Relaxed structures from a DFT study of a Mo vacancy near the interface of h-BN on monolayer MoS2

They can include metastable forms and reference structures, such as a clean host or a free molecule. Learned potentials proposed many of the starting structures, and made any amorphous part.

A periodic cell (B126Mo25N126S52, charge -2), relaxed in r2SCAN+rVV10:
329
Lattice="11.4384 0 0 0 19.8119 0 0 0 16.3476" pbc="T T T"
S 1.423 0.08 1.522
S 9.796 0.859 1.534
S 6.717 1.606 1.523
S 3.636 2.359 1.531
S 0.568 3.142 1.511
S 8.934 3.908 1.513
S 5.863 4.647 1.532
S 2.814 5.415 1.508
S 8.039 6.97 1.504
S 5.014 7.71 1.525
S 2.013 8.474 1.535
S 10.131 9.312 1.535
S 7.12 10.035 1.519
S 4.092 10.783 1.52
S 9.304 12.323 1.521
S 6.244 13.071 1.518
S 3.15 13.793 1.525
S 0.096 14.545 1.527
S 8.447 15.345 1.523
S 5.36 16.093 1.524
S 2.287 16.846 1.526
S 10.659 17.609 1.526
S 7.579 18.38 1.525
S 4.498 19.134 1.525
S 0.959 11.435 1.554
S 11.243 6.605 2.057
Mo 8.028 0.341 3.08
Mo 4.956 1.093 3.08
Mo 1.864 1.849 3.08
Mo 10.252 2.648 3.08
Mo 7.18 3.37 3.08
Mo 4.101 4.138 3.08
Mo 1.112 4.86 3.08
Mo 9.272 5.682 3.08
Mo 6.318 6.441 3.08
Mo 3.286 7.163 3.08
Mo 8.404 8.745 3.08
Mo 5.398 9.517 3.08
Mo 2.383 10.185 3.08
Mo 10.557 11.004 3.08
Mo 7.555 11.812 3.08
Mo 4.5 12.56 3.08
Mo 1.402 13.261 3.08
Mo 9.763 14.083 3.08
Mo 6.686 14.838 3.08
Mo 3.601 15.576 3.08
Mo 0.533 16.332 3.08
Mo 8.896 17.114 3.08
Mo 5.814 17.866 3.081
Mo 2.736 18.623 3.081
Mo 11.109 19.385 3.081
S 11.243 6.605 4.102
S 1.423 0.08 4.639
S 9.797 0.859 4.626
S 6.717 1.607 4.638
S 3.636 2.359 4.629
S 0.569 3.143 4.649
S 8.934 3.909 4.647
S 5.863 4.647 4.628
S 5.014 7.71 4.635
S 2.013 8.474 4.625
S 10.131 9.312 4.625
S 7.12 10.035 4.641
S 4.092 10.783 4.64
S 0.959 11.435 4.607
S 9.304 12.323 4.639
S 6.244 13.07 4.642
S 3.15 13.793 4.636
S 0.096 14.545 4.634
S 8.447 15.345 4.637
S 5.36 16.093 4.637
S 2.287 16.846 4.635
S 10.659 17.609 4.635
S 7.579 18.38 4.636
S 4.498 19.134 4.636
S 2.814 5.415 4.652
S 8.04 6.97 4.656
B 0.1 1.22 7.938
N 1.462 1.691 7.948
N 10.449 2.163 7.95
B 5.819 4.522 7.948
B 6.637 8.767 7.95
N 5.546 9.71 7.939
B 5.819 11.125 7.936
N 7.181 11.598 7.945
N 4.73 12.07 7.95
B 0.099 14.426 7.948
N 11.265 19.615 7.941
B 5.001 0.275 8.012
N 8.813 0.275 7.98
B 2.551 0.747 7.963
N 6.362 0.746 8.01
N 3.912 1.218 7.982
B 9.086 1.691 7.957
B 6.635 2.162 7.968
B 4.184 2.634 7.958
N 7.997 2.634 7.964
B 1.734 3.107 7.96
N 5.546 3.105 7.957
N 3.095 3.578 7.964
B 10.722 3.579 7.968
B 8.27 4.05 7.962
N 0.645 4.05 7.984
N 9.633 4.522 7.986
B 3.367 4.995 7.971
N 7.182 4.993 7.962
B 0.918 5.466 7.989
N 4.729 5.465 7.964
N 2.278 5.938 8.007
B 9.903 5.937 7.988
B 7.454 6.409 7.97
N 11.266 6.409 7.98
B 5.001 6.881 7.962
N 8.816 6.88 8.004
B 2.55 7.354 8.001
N 6.364 7.351 7.965
B 0.1 7.826 8.012
N 3.912 7.824 7.985
N 1.46 8.295 8.033
B 9.088 8.296 7.995
N 10.449 8.766 8.028
B 4.184 9.238 7.956
N 7.998 9.238 7.971
B 1.733 9.709 7.993
N 3.094 10.182 7.972
B 10.721 10.18 7.99
N 0.643 10.652 7.993
B 8.271 10.652 7.954
N 9.632 11.125 7.974
B 3.367 11.595 7.95
B 0.916 12.066 7.955
N 2.278 12.54 7.955
B 9.904 12.539 7.956
B 7.453 13.012 7.969
N 11.265 13.012 7.951
B 5.002 13.484 7.981
N 8.814 13.485 7.974
B 2.551 13.954 7.963
N 6.364 13.957 8.006
N 3.913 14.428 8
N 1.462 14.899 7.961
B 9.086 14.899 7.987
B 6.636 15.371 8.038
N 10.448 15.371 7.967
B 4.186 15.842 8.03
N 7.997 15.843 8.036
B 1.735 16.313 7.974
N 3.096 16.785 8.02
B 10.72 16.785 7.966
N 0.644 17.257 7.962
B 8.269 17.257 8.028
N 9.63 17.729 7.992
B 3.368 18.2 8.015
B 0.917 18.672 7.954
N 2.279 19.143 7.978
B 9.903 19.144 7.965
B 7.452 19.615 8.014
N 5.547 16.314 8.07
B 5.818 17.728 8.063
N 7.179 18.201 8.058
N 4.729 18.671 8.052
N 5.002 0.277 11.255
B 8.815 0.277 11.255
N 2.551 0.748 11.255
B 6.364 0.748 11.255
N 0.1 1.22 11.255
B 3.912 1.22 11.255
B 1.461 1.692 11.255
N 9.087 1.692 11.254
N 6.636 2.163 11.254
B 10.449 2.163 11.254
N 4.185 2.635 11.254
B 7.997 2.635 11.254
N 1.734 3.106 11.254
B 5.547 3.107 11.254
B 3.095 3.579 11.254
N 10.721 3.578 11.254
N 8.27 4.05 11.254
B 0.644 4.05 11.254
N 5.819 4.522 11.254
B 9.631 4.522 11.254
N 3.368 4.993 11.254
B 7.18 4.994 11.254
N 0.916 5.465 11.254
B 4.729 5.465 11.254
B 2.278 5.937 11.254
N 9.904 5.937 11.254
N 7.452 6.408 11.254
B 11.266 6.409 11.254
N 5.002 6.88 11.254
B 8.814 6.881 11.254
N 2.551 7.352 11.254
B 6.363 7.352 11.254
N 0.099 7.823 11.254
B 3.912 7.824 11.254
B 1.461 8.295 11.254
N 9.086 8.295 11.254
N 6.635 8.767 11.254
B 10.448 8.767 11.254
N 4.184 9.239 11.254
B 7.997 9.238 11.254
N 1.734 9.71 11.254
B 5.546 9.71 11.254
B 3.095 10.182 11.254
N 10.721 10.182 11.254
B 0.644 10.653 11.254
N 8.27 10.654 11.254
N 5.819 11.125 11.254
B 9.632 11.125 11.254
N 3.368 11.597 11.254
B 7.18 11.597 11.254
N 0.916 12.069 11.254
B 4.729 12.068 11.254
B 2.278 12.54 11.254
N 9.904 12.54 11.254
N 7.453 13.012 11.254
B 11.266 13.012 11.254
N 5.002 13.484 11.254
B 8.815 13.483 11.254
N 2.55 13.956 11.254
B 6.364 13.955 11.254
N 0.1 14.427 11.254
B 3.912 14.427 11.254
B 1.461 14.899 11.254
N 9.087 14.899 11.254
N 6.636 15.371 11.254
B 10.449 15.37 11.254
N 4.184 15.843 11.254
B 7.998 15.842 11.254
N 1.733 16.314 11.254
B 5.546 16.314 11.254
B 3.095 16.786 11.254
N 10.721 16.786 11.254
B 0.644 17.258 11.254
N 8.27 17.258 11.254
N 5.819 17.73 11.254
B 9.632 17.729 11.255
N 3.367 18.201 11.255
B 7.181 18.201 11.255
N 0.917 18.673 11.255
B 4.73 18.673 11.255
B 2.278 19.145 11.255
N 9.904 19.145 11.255
N 7.453 19.617 11.255
B 11.266 19.616 11.255
N 5.546 16.314 14.439
B 5.818 17.728 14.446
B 5.001 0.274 14.497
N 8.813 0.275 14.529
B 2.551 0.746 14.546
N 6.362 0.746 14.499
N 3.912 1.217 14.527
B 6.635 2.162 14.54
N 7.997 2.633 14.545
B 1.734 3.107 14.549
N 3.095 3.578 14.544
B 10.721 3.579 14.541
B 8.27 4.05 14.546
N 0.645 4.05 14.525
N 9.632 4.521 14.523
B 3.367 4.995 14.537
N 7.181 4.993 14.546
B 0.918 5.465 14.52
N 4.729 5.465 14.544
N 2.278 5.937 14.501
B 9.903 5.937 14.52
B 7.454 6.409 14.538
N 11.266 6.408 14.529
B 5.001 6.881 14.546
N 8.816 6.879 14.504
B 2.55 7.354 14.506
N 6.364 7.351 14.542
B 0.1 7.826 14.496
N 3.912 7.823 14.522
N 1.46 8.295 14.475
B 9.088 8.295 14.513
N 10.449 8.765 14.479
N 7.998 9.237 14.536
B 1.733 9.709 14.514
N 3.094 10.181 14.535
B 10.72 10.18 14.517
N 0.643 10.652 14.514
N 9.632 11.125 14.533
B 7.453 13.012 14.539
B 5.002 13.483 14.527
N 8.814 13.485 14.534
B 2.551 13.954 14.545
N 6.364 13.957 14.502
N 3.913 14.427 14.508
N 1.462 14.899 14.547
B 9.086 14.899 14.522
B 6.635 15.37 14.47
N 10.448 15.371 14.541
B 4.185 15.841 14.479
N 7.997 15.843 14.472
B 1.734 16.313 14.534
N 3.096 16.785 14.489
B 10.72 16.785 14.543
N 0.644 17.256 14.547
B 8.268 17.257 14.48
N 9.63 17.729 14.517
B 3.368 18.199 14.494
N 7.179 18.2 14.451
N 4.729 18.671 14.457
N 2.279 19.142 14.531
B 9.902 19.144 14.544
B 7.451 19.615 14.495
B 0.099 1.219 14.571
N 1.461 1.69 14.561
B 9.086 1.691 14.552
N 10.448 2.163 14.559
B 4.184 2.634 14.55
N 5.546 3.105 14.551
B 5.819 4.522 14.56
B 6.636 8.766 14.557
B 4.183 9.238 14.551
N 5.546 9.71 14.569
B 8.271 10.652 14.554
B 5.819 11.124 14.572
B 3.367 11.595 14.557
N 7.181 11.597 14.562
B 0.916 12.066 14.552
N 4.73 12.069 14.558
N 2.278 12.54 14.553
B 9.903 12.539 14.551
N 11.265 13.011 14.557
B 0.099 14.426 14.56
B 0.917 18.672 14.555
N 11.265 19.615 14.568

A periodic cell (B126Mo25N126S52, charge -2), relaxed in r2SCAN+rVV10:
329
Lattice="11.4384 0 0 0 19.8119 0 0 0 16.3476" pbc="T T T"
S 9.809 0.658 1.519
S 6.731 1.45 1.524
S 3.656 2.242 1.528
S 0.571 2.905 1.52
S 8.931 3.707 1.534
S 5.86 4.524 1.529
S 11.152 5.895 1.513
S 8.14 6.798 1.532
S 5.081 7.579 1.522
S 2.05 8.335 1.515
S 7.226 9.869 1.524
S 4.151 10.624 1.533
S 1.049 11.342 1.528
S 9.399 12.149 1.525
S 6.322 12.902 1.519
S 3.228 13.645 1.524
S 0.152 14.404 1.523
S 8.504 15.176 1.521
S 5.418 15.933 1.524
S 2.341 16.685 1.523
S 10.7 17.441 1.524
S 7.614 18.211 1.523
S 4.534 18.985 1.525
S 1.458 19.719 1.523
S 2.735 5.33 1.562
S 10.302 9.093 1.555
Mo 8.051 0.17 3.079
Mo 4.972 0.952 3.079
Mo 1.905 1.675 3.079
Mo 10.252 2.417 3.079
Mo 7.166 3.22 3.079
Mo 4.09 4.026 3.079
Mo 0.935 4.69 3.079
Mo 9.403 5.489 3.079
Mo 6.366 6.297 3.079
Mo 3.303 7.16 3.079
Mo 8.574 8.614 3.081
Mo 5.485 9.357 3.08
Mo 2.388 10.111 3.08
Mo 10.704 10.847 3.081
Mo 7.644 11.646 3.08
Mo 4.575 12.4 3.08
Mo 1.469 13.134 3.08
Mo 9.829 13.921 3.08
Mo 6.748 14.672 3.08
Mo 3.662 15.422 3.08
Mo 0.586 16.178 3.08
Mo 8.937 16.946 3.08
Mo 5.854 17.71 3.08
Mo 2.779 18.459 3.08
Mo 11.134 19.213 3.08
S 9.809 0.659 4.64
S 6.731 1.45 4.635
S 3.657 2.243 4.631
S 0.571 2.905 4.638
S 8.93 3.707 4.624
S 5.859 4.524 4.63
S 2.734 5.33 4.596
S 11.152 5.896 4.644
S 8.14 6.797 4.628
S 5.08 7.578 4.637
S 2.049 8.335 4.642
S 10.298 9.096 4.611
S 7.225 9.869 4.637
S 4.151 10.623 4.627
S 1.05 11.342 4.632
S 9.399 12.149 4.636
S 6.321 12.902 4.641
S 3.228 13.645 4.636
S 0.152 14.404 4.637
S 8.504 15.176 4.639
S 5.418 15.933 4.636
S 2.341 16.685 4.637
S 10.7 17.441 4.636
S 7.614 18.211 4.637
S 4.534 18.985 4.634
S 1.458 19.719 4.636
B 0.088 1.27 7.933
N 1.451 1.74 7.942
N 10.437 2.213 7.935
B 1.722 3.158 7.947
B 5.808 4.573 7.943
N 4.718 5.516 7.948
N 5.536 9.76 7.938
B 5.808 11.174 7.931
B 3.356 11.645 7.948
N 7.17 11.647 7.944
N 4.718 12.119 7.936
B 0.088 14.476 7.949
N 11.254 19.665 7.943
B 4.99 0.326 8.028
N 8.802 0.326 7.982
B 2.54 0.797 7.973
N 6.351 0.797 8.024
N 3.901 1.268 7.995
B 9.075 1.742 7.953
B 6.624 2.213 7.975
B 4.173 2.685 7.961
N 7.986 2.684 7.961
N 5.535 3.155 7.96
N 3.084 3.628 7.952
B 10.71 3.631 7.954
N 0.633 4.101 7.969
B 8.26 4.101 7.959
N 9.621 4.572 7.983
B 3.355 5.046 7.956
N 7.17 5.043 7.958
B 0.905 5.518 8
N 2.267 5.988 7.999
B 9.895 5.988 8.014
B 7.444 6.46 7.974
B 4.991 6.932 7.952
N 8.805 6.93 8.023
B 2.538 7.404 7.999
N 6.354 7.402 7.964
N 3.901 7.874 7.975
N 1.45 8.345 8.049
B 9.078 8.345 8.024
B 6.627 8.816 7.958
B 4.173 9.288 7.953
N 7.988 9.287 7.993
B 1.722 9.758 8.007
N 3.083 10.232 7.972
B 10.71 10.229 8.02
N 0.632 10.703 8.015
B 8.26 10.701 7.97
N 9.621 11.174 7.995
B 0.905 12.116 7.97
N 2.267 12.59 7.958
B 9.892 12.588 7.963
B 7.442 13.062 7.955
N 11.254 13.061 7.96
B 4.991 13.534 7.962
N 8.803 13.534 7.963
B 2.54 14.004 7.962
N 6.353 14.007 7.98
N 3.902 14.478 7.987
N 1.451 14.949 7.963
B 9.075 14.949 7.97
B 6.624 15.421 8.016
N 10.437 15.421 7.958
B 4.174 15.892 8.023
N 7.986 15.893 8.013
B 1.723 16.363 7.979
N 3.085 16.835 8.026
B 10.709 16.836 7.961
N 0.633 17.307 7.966
B 8.257 17.308 8.017
N 9.619 17.779 7.984
B 3.357 18.25 8.029
B 0.906 18.722 7.962
N 2.268 19.193 7.994
B 9.891 19.195 7.965
B 7.44 19.666 8.021
N 11.255 6.459 8.052
B 0.089 7.874 8.055
N 10.438 8.816 8.067
N 5.535 16.365 8.057
B 5.807 17.779 8.063
N 7.168 18.251 8.056
N 4.718 18.722 8.066
N 4.99 0.327 11.253
B 8.803 0.327 11.253
N 2.539 0.798 11.253
B 6.352 0.799 11.253
N 0.088 1.27 11.253
B 3.901 1.271 11.253
B 1.45 1.742 11.253
N 9.076 1.742 11.253
N 6.624 2.214 11.253
B 10.437 2.214 11.253
N 4.173 2.685 11.253
B 7.986 2.686 11.253
N 1.722 3.157 11.253
B 5.535 3.158 11.253
B 3.084 3.629 11.253
N 10.71 3.628 11.253
B 0.633 4.101 11.253
N 8.258 4.1 11.253
N 5.807 4.572 11.253
B 9.62 4.573 11.253
N 3.356 5.043 11.253
B 7.169 5.044 11.253
N 0.905 5.515 11.253
B 4.718 5.516 11.253
B 2.267 5.987 11.253
N 9.892 5.987 11.253
N 7.441 6.458 11.253
B 11.254 6.459 11.253
N 4.99 6.93 11.253
B 8.803 6.931 11.253
N 2.539 7.402 11.253
B 6.351 7.402 11.253
N 0.088 7.874 11.254
B 3.9 7.874 11.253
B 1.449 8.345 11.254
N 9.075 8.345 11.254
N 6.624 8.817 11.253
B 10.437 8.817 11.254
N 4.173 9.289 11.253
B 7.986 9.288 11.254
N 1.722 9.761 11.254
B 5.535 9.76 11.253
B 3.083 10.232 11.254
N 10.709 10.233 11.254
B 0.633 10.704 11.254
N 8.258 10.704 11.254
N 5.807 11.176 11.254
B 9.62 11.175 11.254
N 3.356 11.648 11.254
B 7.169 11.647 11.254
N 0.905 12.12 11.254
B 4.718 12.119 11.254
B 2.267 12.59 11.254
N 9.893 12.591 11.254
N 7.442 13.062 11.254
B 11.254 13.062 11.254
N 4.99 13.534 11.254
B 8.803 13.534 11.254
N 2.539 14.006 11.254
B 6.352 14.006 11.254
N 0.088 14.478 11.254
B 3.901 14.478 11.254
B 1.45 14.949 11.254
N 9.076 14.949 11.254
N 6.625 15.421 11.254
B 10.437 15.421 11.254
N 4.173 15.893 11.254
B 7.986 15.893 11.254
N 1.722 16.365 11.254
B 5.535 16.364 11.254
B 3.084 16.836 11.254
N 10.71 16.836 11.254
B 0.633 17.308 11.254
N 8.259 17.308 11.254
N 5.808 17.78 11.254
B 9.62 17.78 11.254
N 3.356 18.252 11.254
B 7.169 18.252 11.254
N 0.905 18.723 11.254
B 4.718 18.724 11.254
B 2.267 19.195 11.254
N 9.893 19.195 11.253
N 7.442 19.667 11.253
B 11.254 19.667 11.253
N 10.438 8.816 14.441
B 5.807 17.779 14.444
N 4.718 18.722 14.442
B 4.99 0.325 14.478
N 8.802 0.326 14.525
B 2.54 0.797 14.533
N 6.351 0.797 14.482
N 3.901 1.268 14.511
B 6.624 2.213 14.531
B 4.173 2.685 14.545
N 7.986 2.684 14.545
N 5.535 3.155 14.546
N 0.634 4.101 14.537
B 8.26 4.101 14.547
N 9.621 4.572 14.523
N 7.17 5.043 14.548
B 0.905 5.518 14.507
N 2.267 5.988 14.507
B 9.895 5.988 14.493
B 7.444 6.46 14.533
N 11.255 6.459 14.454
N 8.805 6.93 14.484
B 2.538 7.404 14.507
N 6.354 7.402 14.543
B 0.089 7.874 14.452
N 3.901 7.874 14.531
N 1.45 8.345 14.458
B 9.079 8.345 14.484
B 6.627 8.816 14.55
N 7.988 9.287 14.514
B 1.722 9.758 14.501
N 3.083 10.232 14.535
B 10.71 10.229 14.488
N 0.632 10.703 14.493
B 8.26 10.701 14.537
N 9.621 11.174 14.513
B 0.905 12.116 14.538
N 2.267 12.59 14.55
B 9.893 12.588 14.545
N 11.254 13.061 14.548
B 4.991 13.534 14.546
N 8.803 13.534 14.546
B 2.54 14.004 14.546
N 6.353 14.007 14.528
N 3.902 14.478 14.521
N 1.451 14.949 14.545
B 9.075 14.949 14.538
B 6.624 15.421 14.492
B 4.174 15.892 14.485
N 7.986 15.893 14.495
B 1.723 16.363 14.529
N 5.535 16.365 14.451
N 3.085 16.835 14.482
B 10.709 16.836 14.546
N 0.634 17.307 14.541
B 8.257 17.308 14.491
N 9.619 17.779 14.523
B 3.357 18.25 14.478
N 7.168 18.251 14.451
B 0.906 18.722 14.545
N 2.268 19.193 14.513
B 9.892 19.195 14.542
B 7.44 19.666 14.486
B 0.088 1.27 14.574
N 1.451 1.74 14.564
B 9.075 1.742 14.553
N 10.437 2.213 14.572
B 1.722 3.158 14.559
N 3.084 3.628 14.554
B 10.71 3.631 14.552
B 5.808 4.573 14.563
B 3.355 5.046 14.55
N 4.718 5.515 14.558
B 4.991 6.931 14.554
B 4.173 9.288 14.554
N 5.536 9.76 14.57
B 5.808 11.174 14.577
B 3.356 11.645 14.56
N 7.17 11.647 14.564
N 4.718 12.119 14.572
B 7.442 13.061 14.553
B 0.088 14.476 14.559
N 10.437 15.421 14.55
N 11.254 19.665 14.563

A periodic cell (B126Mo25N126S52, charge -2), relaxed in r2SCAN+rVV10:
329
Lattice="11.4384 0 0 0 19.8119 0 0 0 16.3476" pbc="T T T"
S 9.764 0.709 1.518
S 6.68 1.491 1.523
S 3.616 2.283 1.527
S 0.536 2.994 1.532
S 8.881 3.725 1.52
S 5.839 4.577 1.527
S 2.728 5.332 1.531
S 11.065 5.96 1.515
S 4.99 7.606 1.531
S 10.13 9.207 1.517
S 7.097 9.944 1.519
S 4.053 10.671 1.529
S 0.958 11.39 1.528
S 9.31 12.206 1.532
S 6.232 12.964 1.517
S 3.155 13.698 1.522
S 0.084 14.45 1.526
S 8.433 15.229 1.52
S 5.348 15.988 1.523
S 2.273 16.739 1.523
S 10.64 17.492 1.523
S 7.555 18.262 1.522
S 4.474 19.032 1.523
S 1.403 19.781 1.522
S 8.126 6.873 1.562
S 1.887 8.362 1.554
Mo 8.002 0.218 3.079
Mo 4.921 0.994 3.079
Mo 1.856 1.736 3.079
Mo 10.203 2.47 3.079
Mo 7.122 3.26 3.079
Mo 4.068 4.067 3.079
Mo 0.987 4.777 3.08
Mo 9.418 5.468 3.079
Mo 6.32 6.346 3.08
Mo 3.197 7.131 3.08
Mo 8.472 8.753 3.081
Mo 5.375 9.405 3.081
Mo 2.302 10.114 3.081
Mo 10.637 10.934 3.081
Mo 7.539 11.707 3.081
Mo 4.488 12.453 3.081
Mo 1.406 13.178 3.08
Mo 9.751 13.974 3.08
Mo 6.673 14.729 3.08
Mo 3.591 15.475 3.08
Mo 0.52 16.228 3.08
Mo 8.875 16.997 3.079
Mo 5.793 17.762 3.079
Mo 2.717 18.515 3.079
Mo 11.083 19.264 3.079
S 9.764 0.709 4.639
S 6.68 1.491 4.634
S 3.616 2.282 4.63
S 0.535 2.993 4.626
S 8.881 3.725 4.638
S 5.839 4.576 4.632
S 2.728 5.331 4.628
S 11.066 5.959 4.644
S 8.126 6.872 4.598
S 4.99 7.606 4.63
S 1.886 8.362 4.607
S 10.131 9.207 4.644
S 7.097 9.944 4.642
S 4.053 10.671 4.632
S 0.957 11.39 4.633
S 9.31 12.206 4.63
S 6.232 12.965 4.644
S 3.155 13.698 4.638
S 0.084 14.45 4.634
S 8.433 15.23 4.64
S 5.348 15.989 4.636
S 2.273 16.74 4.636
S 10.64 17.493 4.635
S 7.555 18.262 4.636
S 4.474 19.033 4.635
S 1.403 19.781 4.636
B 0.101 1.257 7.931
N 1.463 1.728 7.938
N 10.45 2.2 7.937
B 1.735 3.145 7.949
B 5.821 4.56 7.942
B 6.639 8.803 7.949
N 5.548 9.747 7.938
B 5.821 11.161 7.931
N 7.183 11.634 7.94
N 4.731 12.106 7.942
B 0.101 14.463 7.949
N 11.267 19.652 7.941
B 5.003 0.312 8.022
N 8.814 0.312 7.987
B 2.552 0.784 7.964
N 6.364 0.784 8.022
N 3.914 1.255 7.987
B 9.088 1.728 7.956
B 6.637 2.199 7.974
B 4.186 2.672 7.958
N 7.998 2.671 7.963
N 5.548 3.142 7.957
N 3.097 3.615 7.956
B 10.723 3.618 7.957
N 0.646 4.088 7.976
B 8.273 4.088 7.958
N 9.634 4.559 7.983
B 3.368 5.033 7.964
N 7.183 5.03 7.955
B 0.918 5.504 8.009
N 4.731 5.502 7.952
N 2.28 5.975 8.01
B 9.908 5.975 8.011
B 7.457 6.446 7.966
B 5.003 6.919 7.954
N 8.818 6.917 8.014
B 2.551 7.391 8.01
N 6.366 7.388 7.957
N 3.914 7.861 7.983
B 9.091 8.332 8.011
B 4.185 9.275 7.959
N 8.001 9.274 7.978
B 1.734 9.745 8.013
N 3.096 10.219 7.981
B 10.723 10.216 8.014
N 0.645 10.689 8.015
B 8.273 10.688 7.96
N 9.634 11.161 7.988
B 3.369 11.632 7.954
B 0.918 12.102 7.97
N 2.28 12.577 7.961
B 9.905 12.575 7.962
B 7.455 13.049 7.958
N 11.267 13.048 7.959
B 5.004 13.52 7.968
N 8.816 13.521 7.965
B 2.553 13.991 7.962
N 6.365 13.994 7.987
N 3.915 14.465 7.989
N 1.464 14.936 7.96
B 9.088 14.936 7.977
B 6.637 15.408 8.024
N 10.45 15.408 7.962
B 4.187 15.879 8.021
N 7.999 15.88 8.024
B 1.736 16.35 7.973
N 3.098 16.822 8.018
B 10.722 16.823 7.964
N 0.646 17.294 7.962
B 8.27 17.295 8.025
N 9.632 17.766 7.992
B 3.37 18.237 8.019
B 0.918 18.709 7.955
N 2.281 19.18 7.982
B 9.904 19.181 7.968
B 7.453 19.653 8.023
N 11.268 6.446 8.056
B 0.102 7.86 8.056
N 1.463 8.332 8.058
N 10.451 8.803 8.058
N 5.548 16.351 8.06
B 5.82 17.766 8.063
N 7.181 18.238 8.062
N 4.731 18.709 8.058
N 5.003 0.313 11.252
B 8.816 0.313 11.252
N 2.552 0.784 11.252
B 6.365 0.785 11.252
N 0.101 1.256 11.252
B 3.914 1.257 11.252
B 1.463 1.729 11.252
N 9.089 1.728 11.252
N 6.638 2.2 11.252
B 10.45 2.2 11.252
N 4.186 2.671 11.252
B 7.999 2.672 11.252
N 1.735 3.143 11.252
B 5.548 3.144 11.253
B 3.097 3.615 11.253
N 10.723 3.615 11.253
B 0.646 4.087 11.253
N 8.271 4.086 11.253
N 5.82 4.558 11.253
B 9.633 4.559 11.253
N 3.369 5.029 11.253
B 7.182 5.03 11.253
N 0.918 5.501 11.253
B 4.731 5.502 11.253
B 2.28 5.974 11.254
N 9.905 5.973 11.254
N 7.454 6.445 11.254
B 11.267 6.445 11.254
N 5.003 6.916 11.254
B 8.816 6.917 11.254
N 2.552 7.388 11.254
B 6.365 7.388 11.254
N 0.101 7.86 11.255
B 3.913 7.86 11.254
B 1.462 8.331 11.255
N 9.088 8.332 11.255
N 6.637 8.803 11.255
B 10.45 8.803 11.255
N 4.186 9.275 11.255
B 7.999 9.274 11.255
N 1.735 9.747 11.255
B 5.548 9.746 11.255
B 3.096 10.218 11.255
N 10.722 10.219 11.255
B 0.646 10.69 11.255
N 8.271 10.69 11.255
N 5.82 11.162 11.255
B 9.633 11.161 11.255
N 3.369 11.634 11.255
B 7.182 11.633 11.255
N 0.918 12.106 11.255
B 4.731 12.105 11.255
B 2.28 12.576 11.255
N 9.906 12.577 11.255
N 7.455 13.049 11.255
B 11.267 13.048 11.255
N 5.003 13.52 11.254
B 8.817 13.52 11.254
N 2.552 13.992 11.254
B 6.365 13.992 11.254
N 0.101 14.464 11.254
B 3.914 14.464 11.254
B 1.463 14.935 11.254
N 9.089 14.935 11.254
N 6.638 15.407 11.254
B 10.45 15.407 11.254
N 4.186 15.879 11.254
B 7.999 15.879 11.254
N 1.735 16.351 11.253
B 5.548 16.351 11.253
B 3.097 16.823 11.253
N 10.723 16.823 11.253
B 0.646 17.294 11.253
N 8.272 17.294 11.253
N 5.821 17.766 11.253
B 9.633 17.766 11.253
N 3.369 18.238 11.253
B 7.182 18.238 11.253
N 0.918 18.709 11.252
B 4.731 18.71 11.253
B 2.28 19.181 11.252
N 9.906 19.181 11.252
N 7.455 19.653 11.252
B 11.267 19.653 11.252
N 5.548 16.351 14.447
B 5.82 17.766 14.443
N 7.181 18.238 14.444
N 4.731 18.709 14.447
B 5.003 0.312 14.483
N 8.815 0.312 14.518
B 2.553 0.784 14.541
N 6.364 0.784 14.483
N 3.914 1.255 14.518
B 9.088 1.728 14.549
B 6.637 2.199 14.531
B 4.186 2.672 14.546
N 7.999 2.671 14.542
N 5.548 3.142 14.548
N 3.097 3.615 14.549
B 10.723 3.618 14.548
N 0.647 4.088 14.53
B 8.273 4.088 14.548
N 9.634 4.559 14.523
B 3.368 5.033 14.542
B 0.918 5.504 14.498
N 2.28 5.975 14.497
B 9.908 5.975 14.496
B 7.457 6.446 14.542
N 11.268 6.446 14.451
N 8.818 6.917 14.494
B 2.551 7.39 14.498
B 0.102 7.86 14.452
N 3.914 7.861 14.526
N 1.463 8.332 14.451
B 9.091 8.332 14.498
N 10.451 8.803 14.451
N 8.001 9.274 14.532
B 1.734 9.745 14.497
N 3.096 10.218 14.529
B 10.723 10.216 14.496
N 0.645 10.689 14.495
B 8.273 10.688 14.55
N 9.634 11.161 14.522
B 0.918 12.102 14.54
N 2.28 12.577 14.549
B 9.906 12.575 14.548
B 5.004 13.52 14.541
N 8.816 13.521 14.544
B 2.553 13.991 14.547
N 6.366 13.994 14.522
N 3.915 14.465 14.519
N 1.464 14.936 14.548
B 9.088 14.936 14.531
B 6.637 15.408 14.484
N 10.45 15.408 14.545
B 4.187 15.879 14.486
N 7.999 15.88 14.484
B 1.736 16.35 14.534
N 3.098 16.822 14.489
B 10.722 16.823 14.542
N 0.646 17.294 14.544
B 8.27 17.295 14.481
N 9.632 17.766 14.514
B 3.37 18.237 14.487
B 0.919 18.709 14.55
N 2.281 19.18 14.523
B 9.904 19.181 14.537
B 7.453 19.653 14.482
B 0.101 1.257 14.573
N 1.463 1.728 14.567
N 10.45 2.2 14.568
B 1.735 3.145 14.556
B 5.821 4.56 14.563
N 7.183 5.03 14.552
N 4.731 5.502 14.554
B 5.003 6.918 14.554
N 6.367 7.388 14.552
B 6.639 8.803 14.56
B 4.185 9.275 14.55
N 5.548 9.747 14.572
B 5.821 11.161 14.578
B 3.369 11.632 14.556
N 7.183 11.634 14.57
N 4.731 12.106 14.567
B 7.455 13.049 14.552
N 11.267 13.048 14.55
B 0.101 14.463 14.559
N 11.267 19.652 14.563
